Relaxed structures: P6/mmm YSi2(10-10) on Fm-3m Cu(100)

2 cells of YSi2(10-10) on 5 of Cu(100), with [1-21-3] along [01-3]; the film is strained by +0.4% and −1.9% in the plane and +1.5% along its normal. The learned potential PET-MAD placed the film on the substrate, for up to three pairs of terminations. DFT then relaxed up to 6 Å on each side of the interface, with the rest of the substrate held and the rest of the film rigid, and the same atoms of each slab alone.

The interface (35 Cu, 16 Si and 8 Y atoms), relaxed in r2SCAN+rVV10:
59
Lattice="2.5239 5.0479 0 -5.0479 2.5239 0 0 0 38.4" pbc="T T F"
Cu -2.524 2.523 6.709
Cu 0 2.523 6.709
Cu -2.524 5.047 6.709
Cu 0 5.047 6.709
Cu -2.524 7.57 6.709
Cu -1.263 1.261 8.427
Cu -3.787 3.784 8.427
Cu -1.263 3.784 8.427
Cu 1.261 3.784 8.427
Cu -1.263 6.308 8.427
Cu 0.001 0.001 10.205
Cu -2.523 2.525 10.205
Cu 0.001 2.525 10.205
Cu -2.523 5.049 10.205
Cu 0.001 5.049 10.205
Cu -1.262 1.262 11.959
Cu -3.786 3.786 11.959
Cu -1.262 3.786 11.959
Cu 1.262 3.786 11.959
Cu -1.262 6.31 11.959
Cu -5.039 2.531 13.737
Cu -2.533 2.518 13.736
Cu -0.003 2.526 13.742
Cu -2.524 5.049 13.727
Cu 0.002 5.047 13.741
Cu -1.264 1.263 15.505
Cu -3.777 3.8 15.527
Cu -1.293 3.797 15.501
Cu 1.292 3.779 15.501
Cu -1.269 6.298 15.528
Cu -0.046 2.599 17.24
Cu 0.044 4.973 17.25
Cu -2.5 2.559 17.31
Cu 2.5 5.018 17.303
Cu -2.52 5.054 17.5
Si -4.138 3.957 18.871
Si -0.897 6.144 18.889
Y -1.715 3.216 20.201
Y 1.713 4.406 20.195
Si 0.668 1.814 21.163
Si -0.667 5.806 21.185
Si -1.257 1.292 22.442
Si -2.531 5.075 22.445
Y 0 3.818 23.643
Y -3.785 2.554 23.658
Si -1.26 1.295 24.769
Si -2.522 5.081 24.769
Si 0.634 1.919 25.988
Si -0.628 5.705 25.988
Y -1.89 3.184 27.091
Y 1.896 4.446 27.091
Si 0.636 1.922 28.304
Si -0.626 5.708 28.304
Si -1.259 1.296 29.537
Si -2.521 5.082 29.537
Y -3.781 2.552 30.72
Y 0.005 3.814 30.72
Si -1.26 1.286 31.816
Si -2.522 5.072 31.816

The strained slab of P6/mmm YSi2(10-10) alone (16 Si and 8 Y atoms), relaxed in r2SCAN+rVV10:
24
Lattice="2.5239 5.0479 0 -5.0479 2.5239 0 0 0 25.92" pbc="T T F"
Si 0.626 1.932 6.569
Si -0.635 5.718 6.569
Y -1.898 3.194 7.709
Y 1.889 4.456 7.709
Si 0.626 1.933 8.839
Si -0.636 5.719 8.839
Si -1.265 1.298 10.054
Si -2.527 5.084 10.054
Y -3.79 2.561 11.263
Y -0.004 3.823 11.263
Si -1.267 1.302 12.351
Si -2.529 5.088 12.351
Si 0.627 1.927 13.57
Si -0.635 5.713 13.57
Y -1.898 3.191 14.673
Y 1.888 4.453 14.673
Si 0.628 1.929 15.886
Si -0.634 5.715 15.886
Si -1.266 1.303 17.119
Si -2.528 5.089 17.119
Y -3.789 2.56 18.302
Y -0.003 3.822 18.302
Si -1.268 1.294 19.398
Si -2.53 5.08 19.398
